Relaxed structures: F-43m ZnSe(100) on P63/mmc WSe2(0001)

6 cells of ZnSe(100) on 10 of WSe2(0001), with [010] along [1-100]; the film is strained by +1.2% and −2.6% in the plane and +0.9% along its normal. The learned potential PET-MAD placed the film on the substrate, for up to three pairs of terminations. DFT then relaxed up to 6 Å on each side of the interface, with the rest of the substrate held and the rest of the film rigid, and the same atoms of each slab alone.

The interface (122 Se, 40 W and 42 Zn atoms), relaxed in r2SCAN+rVV10:
204
Lattice="0 5.7146 0 -16.4966 0 0 0 0 57.6" pbc="T T F"
Se -14.841 0.946 6.933
Se -11.541 0.946 6.933
Se -8.242 0.946 6.933
Se -4.942 0.946 6.933
Se -1.643 0.946 6.933
Se -16.49 3.803 6.933
Se -13.191 3.803 6.933
Se -9.892 3.803 6.933
Se -6.592 3.803 6.933
Se -3.293 3.803 6.933
W -16.493 1.898 8.596
W -13.194 1.898 8.596
W -9.894 1.898 8.596
W -6.595 1.898 8.596
W -3.296 1.898 8.596
W -14.843 4.755 8.596
W -11.544 4.755 8.596
W -8.245 4.755 8.596
W -4.945 4.755 8.596
W -1.646 4.755 8.596
Se -14.843 0.945 10.257
Se -11.544 0.945 10.257
Se -8.245 0.945 10.257
Se -4.945 0.945 10.257
Se -1.646 0.945 10.257
Se -16.493 3.803 10.257
Se -13.193 3.803 10.257
Se -9.894 3.803 10.257
Se -6.595 3.803 10.257
Se -3.296 3.803 10.257
Se -13.197 1.905 13.573
Se -9.898 1.905 13.573
Se -6.599 1.905 13.573
Se -3.299 1.905 13.573
Se 0 1.905 13.573
Se -14.847 4.762 13.573
Se -11.548 4.762 13.573
Se -8.248 4.762 13.573
Se -4.949 4.762 13.573
Se -1.65 4.762 13.573
W -14.847 0.952 15.239
W -11.548 0.952 15.239
W -8.248 0.952 15.239
W -4.949 0.952 15.239
W -1.65 0.952 15.239
W -13.197 3.81 15.239
W -9.898 3.81 15.239
W -6.599 3.81 15.239
W -3.299 3.81 15.239
W 0 3.81 15.239
Se -13.197 1.905 16.905
Se -9.898 1.905 16.905
Se -6.599 1.905 16.905
Se -3.299 1.905 16.905
Se 0 1.905 16.905
Se -14.847 4.762 16.905
Se -11.548 4.762 16.905
Se -8.248 4.762 16.905
Se -4.949 4.762 16.905
Se -1.65 4.762 16.905
Se -14.847 0.952 20.115
Se -11.548 0.952 20.115
Se -8.248 0.952 20.115
Se -4.949 0.952 20.115
Se -1.65 0.952 20.115
Se -13.197 3.81 20.115
Se -9.898 3.81 20.115
Se -6.599 3.81 20.115
Se -3.299 3.81 20.115
Se 0 3.81 20.115
W -13.197 1.905 21.781
W -9.898 1.905 21.781
W -6.599 1.905 21.781
W -3.299 1.905 21.781
W 0 1.905 21.781
W -14.847 4.762 21.781
W -11.548 4.762 21.781
W -8.248 4.762 21.781
W -4.949 4.762 21.781
W -1.65 4.762 21.781
Se -14.847 0.952 23.447
Se -11.548 0.952 23.447
Se -8.248 0.952 23.447
Se -4.949 0.952 23.447
Se -1.65 0.952 23.447
Se -13.197 3.81 23.447
Se -9.898 3.81 23.447
Se -6.599 3.81 23.447
Se -3.299 3.81 23.447
Se 0 3.81 23.447
Se -13.217 1.901 26.707
Se -9.91 1.9 26.693
Se -6.615 1.894 26.709
Se -3.315 1.899 26.701
Se -0.014 1.893 26.703
Se -14.866 4.755 26.698
Se -11.562 4.76 26.694
Se -8.261 4.751 26.698
Se -4.966 4.758 26.697
Se -1.663 4.756 26.699
W -14.868 0.935 28.372
W -11.553 0.949 28.359
W -8.274 0.937 28.366
W -4.959 0.94 28.369
W -1.665 0.945 28.366
W -13.212 3.818 28.364
W -9.914 3.802 28.363
W -6.611 3.806 28.368
W -3.316 3.81 28.363
W -0.016 3.798 28.368
Se -13.207 1.907 30.019
Se -9.913 1.902 30.033
Se -6.624 1.887 30.025
Se -3.312 1.912 30.029
Se -0.017 1.889 30.035
Se -14.867 4.744 30.037
Se -8.264 4.743 30.033
Se -11.56 4.769 30.027
Se -4.961 4.757 30.034
Se -1.665 4.755 30.034
Zn -12.824 1.892 32.904
Zn -7.253 1.88 32.936
Zn -1.794 1.887 33.145
Se -8.834 0.309 33.347
Se -11.243 3.459 33.348
Se -14.355 0.29 33.385
Se -3.346 0.271 33.373
Se -5.726 3.492 33.385
Se -0.235 3.497 33.375
Zn -10.041 1.884 34.826
Zn -4.555 1.875 34.847
Zn -12.78 4.739 34.811
Zn -7.301 4.749 34.817
Zn -1.79 4.742 34.844
Zn -15.522 1.898 34.851
Se -11.421 0.459 36.258
Se -5.937 0.46 36.273
Se -0.425 0.471 36.273
Se -14.139 3.314 36.273
Se -8.659 3.309 36.259
Se -3.157 3.299 36.273
Zn -12.781 1.878 37.692
Zn -7.297 1.893 37.693
Zn -1.79 1.885 37.702
Zn -15.534 4.741 37.679
Zn -10.039 4.742 37.676
Zn -4.544 4.744 37.679
Se -14.163 0.457 39.11
Se -8.665 0.457 39.11
Se -3.166 0.457 39.11
Se -11.414 3.314 39.11
Se -5.915 3.314 39.11
Se -0.416 3.314 39.11
Zn -15.538 1.886 40.533
Zn -10.039 1.886 40.533
Zn -4.54 1.886 40.533
Zn -12.789 4.743 40.533
Zn -7.29 4.743 40.533
Zn -1.791 4.743 40.533
Se -11.414 0.457 41.957
Se -5.915 0.457 41.957
Se -0.416 0.457 41.957
Se -14.163 3.314 41.957
Se -8.665 3.314 41.957
Se -3.166 3.314 41.957
Zn -12.789 1.886 43.381
Zn -7.29 1.886 43.381
Zn -1.791 1.886 43.381
Zn -15.538 4.743 43.381
Zn -10.039 4.743 43.381
Zn -4.54 4.743 43.381
Se -14.163 0.457 44.804
Se -8.665 0.457 44.804
Se -3.166 0.457 44.804
Se -11.414 3.314 44.804
Se -5.915 3.314 44.804
Se -0.416 3.314 44.804
Zn -15.538 1.886 46.228
Zn -10.039 1.886 46.228
Zn -4.54 1.886 46.228
Zn -12.789 4.743 46.228
Zn -7.29 4.743 46.228
Zn -1.791 4.743 46.228
Se -11.402 0.464 47.649
Se -5.903 0.464 47.649
Se -0.404 0.464 47.649
Se -14.176 3.309 47.649
Se -8.678 3.309 47.649
Se -3.179 3.309 47.649
Zn -12.789 1.887 49.081
Zn -7.29 1.887 49.081
Zn -1.791 1.887 49.081
Zn -15.538 4.744 49.098
Zn -10.039 4.744 49.098
Zn -4.54 4.744 49.098
Se -13.982 0.29 50.564
Se -8.483 0.29 50.564
Se -2.985 0.29 50.564
Se -11.602 3.492 50.562
Se -6.103 3.492 50.562
Se -0.604 3.492 50.562
Zn -15.543 1.891 50.69
Zn -10.044 1.891 50.69
Zn -4.545 1.891 50.69

The strained slab of F-43m ZnSe(100) alone (42 Se and 42 Zn atoms), relaxed in r2SCAN+rVV10:
84
Lattice="0 5.7146 0 -16.4966 0 0 0 0 30.72" pbc="T T F"
Zn -12.788 1.877 6.629
Zn -7.292 1.879 6.63
Zn -1.791 1.877 6.631
Se -14.349 0.277 6.757
Se -8.85 0.276 6.756
Se -3.352 0.277 6.758
Se -11.229 3.478 6.755
Se -5.731 3.478 6.756
Se -0.232 3.478 6.757
Zn -15.541 1.876 8.238
Zn -10.043 1.877 8.238
Zn -4.544 1.877 8.239
Zn -12.79 4.734 8.22
Zn -7.292 4.734 8.22
Zn -1.792 4.735 8.221
Se -11.429 0.455 9.671
Se -5.931 0.455 9.671
Se -0.431 0.455 9.672
Se -14.148 3.295 9.67
Se -8.649 3.295 9.67
Se -3.15 3.296 9.67
Zn -12.786 1.879 11.101
Zn -7.287 1.878 11.101
Zn -1.788 1.879 11.102
Zn -15.534 4.735 11.081
Zn -10.036 4.735 11.08
Zn -4.537 4.735 11.081
Se -14.16 0.449 12.511
Se -8.661 0.449 12.511
Se -3.162 0.449 12.511
Se -11.41 3.306 12.511
Se -5.911 3.306 12.511
Se -0.412 3.306 12.511
Zn -15.534 1.877 13.934
Zn -10.036 1.877 13.934
Zn -4.537 1.877 13.934
Zn -12.785 4.734 13.934
Zn -7.286 4.734 13.934
Zn -1.787 4.734 13.934
Se -11.41 0.449 15.358
Se -5.911 0.449 15.358
Se -0.412 0.449 15.358
Se -14.16 3.306 15.358
Se -8.661 3.306 15.358
Se -3.162 3.306 15.358
Zn -12.785 1.877 16.782
Zn -7.286 1.877 16.782
Zn -1.787 1.877 16.782
Zn -15.534 4.734 16.782
Zn -10.036 4.734 16.782
Zn -4.537 4.734 16.782
Se -14.16 0.449 18.205
Se -8.661 0.449 18.205
Se -3.162 0.449 18.205
Se -11.41 3.306 18.205
Se -5.911 3.306 18.205
Se -0.412 3.306 18.205
Zn -15.534 1.877 19.629
Zn -10.036 1.877 19.629
Zn -4.537 1.877 19.629
Zn -12.785 4.734 19.629
Zn -7.286 4.734 19.629
Zn -1.787 4.734 19.629
Se -11.398 0.456 21.05
Se -5.899 0.456 21.05
Se -0.4 0.456 21.05
Se -14.173 3.3 21.05
Se -8.674 3.3 21.05
Se -3.175 3.3 21.05
Zn -12.785 1.879 22.482
Zn -7.286 1.879 22.482
Zn -1.787 1.879 22.482
Zn -15.534 4.736 22.499
Zn -10.035 4.736 22.499
Zn -4.536 4.736 22.499
Se -13.979 0.281 23.965
Se -8.48 0.281 23.965
Se -2.981 0.281 23.965
Se -11.598 3.483 23.963
Se -6.099 3.483 23.963
Se -0.6 3.483 23.963
Zn -15.539 1.883 24.091
Zn -10.04 1.883 24.091
Zn -4.541 1.883 24.091

The interface (122 Se, 40 W and 42 Zn atoms), relaxed in r2SCAN+rVV10:
204
Lattice="0 5.7146 0 -16.4966 0 0 0 0 60.48" pbc="T T F"
Se -14.841 0.946 6.897
Se -11.541 0.946 6.897
Se -8.242 0.946 6.897
Se -4.942 0.946 6.897
Se -1.643 0.946 6.897
Se -16.49 3.803 6.897
Se -13.191 3.803 6.897
Se -9.892 3.803 6.897
Se -6.592 3.803 6.897
Se -3.293 3.803 6.897
W -16.493 1.898 8.561
W -13.194 1.898 8.561
W -9.894 1.898 8.561
W -6.595 1.898 8.561
W -3.296 1.898 8.561
W -14.843 4.755 8.561
W -11.544 4.755 8.561
W -8.245 4.755 8.561
W -4.945 4.755 8.561
W -1.646 4.755 8.561
Se -14.843 0.945 10.221
Se -11.544 0.945 10.221
Se -8.245 0.945 10.221
Se -4.945 0.945 10.221
Se -1.646 0.945 10.221
Se -16.493 3.803 10.221
Se -13.193 3.803 10.221
Se -9.894 3.803 10.221
Se -6.595 3.803 10.221
Se -3.296 3.803 10.221
Se -13.197 1.905 13.537
Se -9.898 1.905 13.537
Se -6.599 1.905 13.537
Se -3.299 1.905 13.537
Se 0 1.905 13.537
Se -14.847 4.762 13.537
Se -11.548 4.762 13.537
Se -8.248 4.762 13.537
Se -4.949 4.762 13.537
Se -1.65 4.762 13.537
W -14.847 0.952 15.203
W -11.548 0.952 15.203
W -8.248 0.952 15.203
W -4.949 0.952 15.203
W -1.65 0.952 15.203
W -13.197 3.81 15.203
W -9.898 3.81 15.203
W -6.599 3.81 15.203
W -3.299 3.81 15.203
W 0 3.81 15.203
Se -13.197 1.905 16.869
Se -9.898 1.905 16.869
Se -6.599 1.905 16.869
Se -3.299 1.905 16.869
Se 0 1.905 16.869
Se -14.847 4.762 16.869
Se -11.548 4.762 16.869
Se -8.248 4.762 16.869
Se -4.949 4.762 16.869
Se -1.65 4.762 16.869
Se -14.847 0.952 20.079
Se -11.548 0.952 20.079
Se -8.248 0.952 20.079
Se -4.949 0.952 20.079
Se -1.65 0.952 20.079
Se -13.197 3.81 20.079
Se -9.898 3.81 20.079
Se -6.599 3.81 20.079
Se -3.299 3.81 20.079
Se 0 3.81 20.079
W -13.197 1.905 21.745
W -9.898 1.905 21.745
W -6.599 1.905 21.745
W -3.299 1.905 21.745
W 0 1.905 21.745
W -14.847 4.762 21.745
W -11.548 4.762 21.745
W -8.248 4.762 21.745
W -4.949 4.762 21.745
W -1.65 4.762 21.745
Se -14.847 0.952 23.411
Se -11.548 0.952 23.411
Se -8.248 0.952 23.411
Se -4.949 0.952 23.411
Se -1.65 0.952 23.411
Se -13.197 3.81 23.411
Se -9.898 3.81 23.411
Se -6.599 3.81 23.411
Se -3.299 3.81 23.411
Se 0 3.81 23.411
Se -13.21 1.907 26.693
Se -9.911 1.906 26.691
Se -6.61 1.907 26.694
Se -3.314 1.904 26.695
Se -0.013 1.905 26.689
Se -14.859 4.762 26.695
Se -11.561 4.758 26.695
Se -8.26 4.762 26.695
Se -4.962 4.759 26.699
Se -1.665 4.757 26.693
W -11.561 0.949 28.356
W -1.659 0.948 28.354
W -14.861 0.956 28.357
W -8.261 0.956 28.357
W -4.964 0.95 28.361
W -13.21 3.809 28.364
W -9.911 3.809 28.362
W -6.612 3.809 28.365
W -3.311 3.808 28.366
W -0.015 3.808 28.359
Se -13.207 1.899 30.023
Se -9.915 1.899 30.018
Se -6.613 1.904 30.032
Se -3.307 1.893 30.016
Se -0.015 1.903 30.026
Se -14.864 4.77 30.019
Se -11.56 4.761 30.032
Se -8.262 4.771 30.021
Se -4.963 4.762 30.032
Se -1.659 4.762 30.028
Se -14.416 3.247 33.183
Se -8.909 3.247 33.202
Se -3.463 3.291 33.197
Zn -13.392 2.187 34.937
Zn -2.415 2.218 34.928
Zn -15.435 4.335 34.924
Zn -9.933 4.332 34.938
Zn -7.886 2.189 34.953
Zn -4.461 4.365 34.954
Se -14.422 0.405 36.253
Se -8.922 0.406 36.261
Se -3.42 0.428 36.26
Se -11.67 3.269 36.288
Se -6.173 3.273 36.307
Se -0.674 3.273 36.28
Zn -15.812 1.818 37.699
Zn -10.313 1.815 37.705
Zn -4.808 1.823 37.717
Zn -13.033 4.718 37.706
Zn -7.539 4.722 37.717
Zn -2.031 4.726 37.701
Se -11.674 0.411 39.14
Se -6.172 0.414 39.143
Se -0.672 0.415 39.139
Se -14.424 3.268 39.113
Se -8.927 3.267 39.119
Se -3.418 3.276 39.117
Zn -13.046 1.842 40.547
Zn -7.547 1.842 40.547
Zn -2.049 1.842 40.547
Zn -15.796 4.7 40.547
Zn -10.297 4.7 40.547
Zn -4.798 4.7 40.547
Se -14.421 0.414 41.971
Se -8.922 0.414 41.971
Se -3.423 0.414 41.971
Se -11.672 3.271 41.971
Se -6.173 3.271 41.971
Se -0.674 3.271 41.971
Zn -15.796 1.842 43.395
Zn -10.297 1.842 43.395
Zn -4.798 1.842 43.395
Zn -13.046 4.7 43.395
Zn -7.547 4.7 43.395
Zn -2.049 4.7 43.395
Se -11.672 0.414 44.819
Se -6.173 0.414 44.819
Se -0.674 0.414 44.819
Se -14.421 3.271 44.819
Se -8.922 3.271 44.819
Se -3.423 3.271 44.819
Zn -13.046 1.842 46.242
Zn -7.547 1.842 46.242
Zn -2.049 1.842 46.242
Zn -15.796 4.7 46.242
Zn -10.297 4.7 46.242
Zn -4.798 4.7 46.242
Se -14.421 0.414 47.666
Se -8.922 0.414 47.666
Se -3.423 0.414 47.666
Se -11.672 3.271 47.666
Se -6.173 3.271 47.666
Se -0.674 3.271 47.666
Zn -15.786 1.823 49.086
Zn -10.287 1.823 49.086
Zn -4.788 1.823 49.086
Zn -13.054 4.72 49.086
Zn -7.555 4.72 49.086
Zn -2.056 4.72 49.086
Se -11.671 0.417 50.547
Se -6.173 0.417 50.547
Se -0.674 0.417 50.547
Se -14.421 3.272 50.506
Se -8.922 3.272 50.506
Se -3.424 3.272 50.506
Zn -12.703 2.193 51.863
Zn -7.205 2.193 51.863
Zn -1.706 2.193 51.863
Zn -16.134 4.355 51.86
Zn -10.636 4.355 51.86
Zn -5.137 4.355 51.86
Se -11.67 3.277 53.594
Se -6.171 3.277 53.594
Se -0.672 3.277 53.594

The strained slab of F-43m ZnSe(100) alone (42 Se and 42 Zn atoms), relaxed in r2SCAN+rVV10:
84
Lattice="0 5.7146 0 -16.4966 0 0 0 0 33.6" pbc="T T F"
Se -14.431 3.265 6.586
Se -8.932 3.265 6.586
Se -3.431 3.267 6.586
Zn -13.4 2.206 8.334
Zn -7.901 2.205 8.334
Zn -2.402 2.206 8.334
Zn -15.444 4.343 8.334
Zn -9.945 4.342 8.334
Zn -4.446 4.343 8.334
Se -14.421 0.415 9.654
Se -8.922 0.415 9.654
Se -3.423 0.415 9.654
Se -11.673 3.273 9.692
Se -6.174 3.273 9.692
Se -0.675 3.273 9.693
Zn -15.81 1.819 11.108
Zn -10.311 1.819 11.108
Zn -4.812 1.819 11.108
Zn -13.034 4.726 11.11
Zn -7.535 4.726 11.11
Zn -2.036 4.726 11.11
Se -11.671 0.414 12.542
Se -6.172 0.414 12.542
Se -0.673 0.414 12.542
Se -14.42 3.271 12.517
Se -8.922 3.271 12.517
Se -3.423 3.271 12.517
Zn -13.043 1.844 13.95
Zn -7.545 1.844 13.95
Zn -2.046 1.844 13.95
Zn -15.793 4.702 13.95
Zn -10.294 4.702 13.95
Zn -4.795 4.702 13.95
Se -14.418 0.416 15.373
Se -8.919 0.416 15.373
Se -3.42 0.416 15.373
Se -11.669 3.273 15.373
Se -6.17 3.273 15.373
Se -0.671 3.273 15.373
Zn -15.793 1.844 16.797
Zn -10.294 1.844 16.797
Zn -4.795 1.844 16.797
Zn -13.043 4.702 16.797
Zn -7.545 4.702 16.797
Zn -2.046 4.702 16.797
Se -11.669 0.416 18.221
Se -6.17 0.416 18.221
Se -0.671 0.416 18.221
Se -14.418 3.273 18.221
Se -8.919 3.273 18.221
Se -3.42 3.273 18.221
Zn -13.043 1.844 19.644
Zn -7.545 1.844 19.644
Zn -2.046 1.844 19.644
Zn -15.793 4.702 19.644
Zn -10.294 4.702 19.644
Zn -4.795 4.702 19.644
Se -14.418 0.416 21.068
Se -8.919 0.416 21.068
Se -3.42 0.416 21.068
Se -11.669 3.273 21.068
Se -6.17 3.273 21.068
Se -0.671 3.273 21.068
Zn -15.783 1.825 22.488
Zn -10.284 1.825 22.488
Zn -4.785 1.825 22.488
Zn -13.051 4.722 22.488
Zn -7.552 4.722 22.488
Zn -2.053 4.722 22.488
Se -11.668 0.419 23.949
Se -6.17 0.419 23.949
Se -0.671 0.419 23.949
Se -14.418 3.275 23.907
Se -8.919 3.275 23.907
Se -3.421 3.275 23.907
Zn -12.7 2.196 25.265
Zn -7.202 2.196 25.265
Zn -1.703 2.196 25.265
Zn -16.131 4.357 25.262
Zn -10.633 4.357 25.262
Zn -5.134 4.357 25.262
Se -11.667 3.279 26.995
Se -6.168 3.279 26.995
Se -0.669 3.279 26.995
